Relaxed crystal structures

CoP2O7 (P21), relaxed in r2SCAN+U:
{"group": "P2_1", "cell": {"a": 4.627, "b": 7.653, "c": 6.766, "beta": 106.15}, "sites": [["Co", "2a", 0.2222, 0.25, 0.2274], ["P", "2a", 0.7763, 0.4833, 0.3982], ["P", "2a", 0.611, 0.0694, 0.9941], ["O", "2a", 0.405, 0.0663, 0.1375], ["O", "2a", 0.8537, 0.208, 0.0398], ["O", "2a", 0.284, 0.3821, 0.0094], ["O", "2a", 0.5797, 0.6169, 0.2337], ["O", "2a", 0.585, 0.3208, 0.4095], ["O", "2a", 0.054, 0.4403, 0.3269], ["O", "2a", 0.1145, 0.0853, 0.4051]]}

Co2P3O10 (P21), relaxed in r2SCAN+U:
{"group": "P2_1", "cell": {"a": 8.859, "b": 8.402, "c": 4.635, "beta": 97.36}, "sites": [["Co", "2a", 0.1738, 0.06, 0.9484], ["Co", "2a", 0.1685, 0.4294, 0.9519], ["P", "2a", 0.0358, 0.7412, 0.6121], ["P", "2a", 0.3142, 0.7406, 0.3347], ["P", "2a", 0.648, 0.7427, 0.4767], ["O", "2a", 0.9522, 0.7408, 0.3034], ["O", "2a", 0.0146, 0.8977, 0.7722], ["O", "2a", 0.0003, 0.5929, 0.7854], ["O", "2a", 0.2128, 0.7308, 0.5948], ["O", "2a", 0.288, 0.8983, 0.1877], ["O", "2a", 0.2959, 0.5951, 0.1553], ["O", "2a", 0.4745, 0.7358, 0.5299], ["O", "2a", 0.683, 0.5903, 0.3079], ["O", "2a", 0.6735, 0.8912, 0.314], ["O", "2a", 0.7336, 0.7371, 0.7862]]}

Co2P3O10 (P21/m), relaxed in r2SCANh:
{"group": "P2_1/m", "cell": {"a": 4.668, "b": 8.257, "c": 8.848, "beta": 98.53}, "sites": [["Co", "4f", 0.0475, 0.0754, 0.3317], ["P", "2e", 0.3297, 0.25, 0.8121], ["P", "2e", 0.4694, 0.25, 0.1494], ["P", "2e", 0.6103, 0.25, 0.5407], ["O", "2e", 0.2974, 0.25, 0.4567], ["O", "2e", 0.5149, 0.25, 0.9756], ["O", "2e", 0.5929, 0.25, 0.7165], ["O", "2e", 0.7853, 0.25, 0.2327], ["O", "4f", 0.166, 0.0967, 0.785], ["O", "4f", 0.2285, 0.596, 0.4905], ["O", "4f", 0.316, 0.0964, 0.1826]]}

Co2P4O13 (P21/m), relaxed in r2SCAN+U:
{"group": "P2_1/m", "cell": {"a": 11.354, "b": 8.546, "c": 4.684, "beta": 99.11}, "sites": [["Co", "4f", 0.1302, 0.0717, 0.9478], ["P", "2e", 0.0305, 0.75, 0.6183], ["P", "2e", 0.2337, 0.75, 0.3346], ["P", "2e", 0.4698, 0.75, 0.272], ["P", "2e", 0.727, 0.75, 0.4719], ["O", "2e", 0.9676, 0.75, 0.3017], ["O", "4f", 0.0055, 0.9006, 0.774], ["O", "2e", 0.1711, 0.75, 0.6152], ["O", "4f", 0.2072, 0.9003, 0.1794], ["O", "2e", 0.3716, 0.75, 0.4802], ["O", "4f", 0.4549, 0.8851, 0.0664], ["O", "2e", 0.5871, 0.75, 0.5023], ["O", "4f", 0.7529, 0.898, 0.3146], ["O", "2e", 0.7885, 0.75, 0.7887]]}

CoCrO3(PO4) (P21), relaxed in r2SCAN+U:
{"group": "P2_1", "cell": {"a": 4.947, "b": 8.134, "c": 7.113, "beta": 105.48}, "sites": [["Co", "2a", 0.2034, 0.25, 0.1962], ["Cr", "2a", 0.7902, 0.4923, 0.3983], ["P", "2a", 0.6146, 0.0778, 0.9944], ["O", "2a", 0.4336, 0.0884, 0.1391], ["O", "2a", 0.8391, 0.2094, 0.0284], ["O", "2a", 0.2751, 0.4049, 0.0071], ["O", "2a", 0.5881, 0.6188, 0.2152], ["O", "2a", 0.5977, 0.3387, 0.4144], ["O", "2a", 0.0678, 0.4312, 0.3351], ["O", "2a", 0.1205, 0.0985, 0.4032]]}

LiCoCrO3(PO4) (P1), relaxed in r2SCAN+U:
{"group": "P1", "cell": {"a": 5.311, "b": 5.416, "c": 4.62, "alpha": 98.58, "beta": 100.55, "gamma": 100.28}, "sites": [["Co", "1a", 0.69, 0.31, 0], ["Li", "1a", 0.3797, 0.735, -0.0603], ["P", "1a", 0.2562, 0.1993, 0.3955], ["Cr", "1a", 0.8481, 0.7788, 0.5782], ["O", "1a", 0.0352, 0.3038, 0.2421], ["O", "1a", 0.4203, 0.0953, 0.1862], ["O", "1a", 0.4159, 0.3865, 0.6774], ["O", "1a", 0.6924, 0.9617, 0.7507], ["O", "1a", 0.939, 0.5828, 0.7856], ["O", "1a", 0.6606, 0.6391, 0.2521], ["O", "1a", 1.1379, -0.0508, 0.5194]]}

LiCoCrO3(PO4) (P1), relaxed in r2SCAN+U:
{"group": "P1", "cell": {"a": 5.01, "b": 5.056, "c": 7.34, "alpha": 73.37, "beta": 113.05, "gamma": 118.24}, "sites": [["Co", "1a", 0.371, 0.667, 0.084], ["Li", "1a", 0.6362, 0.3549, -0.0059], ["P", "1a", 0.9294, 0.0489, 0.8788], ["Cr", "1a", 0.5123, 0.0729, 0.4263], ["O", "1a", 0.2368, 0.01, -0.0663], ["O", "1a", 0.9768, 0.3017, 0.9797], ["O", "1a", 0.6602, 0.7537, 0.9256], ["O", "1a", 0.4507, 0.7745, 0.3439], ["O", "1a", 0.5924, 0.3638, 0.2564], ["O", "1a", 0.8388, 0.1515, 0.6478], ["O", "1a", 0.2049, 1.0174, 0.4675]]}

CoVO3(PO4) (P21), relaxed in r2SCAN+U:
{"group": "P2_1", "cell": {"a": 4.767, "b": 7.841, "c": 7.012, "beta": 104.24}, "sites": [["Co", "2a", 0.2186, 0.25, 0.2144], ["V", "2a", 0.7663, 0.4904, 0.397], ["P", "2a", 0.6247, 0.0759, 0.9937], ["O", "2a", 0.4328, 0.0787, 0.1422], ["O", "2a", 0.8786, 0.201, 0.0333], ["O", "2a", 0.2934, 0.3887, 0.0125], ["O", "2a", 0.5552, 0.631, 0.2154], ["O", "2a", 0.5499, 0.3204, 0.4028], ["O", "2a", 0.0538, 0.4295, 0.3128], ["O", "2a", 0.1151, 0.1003, 0.3936]]}
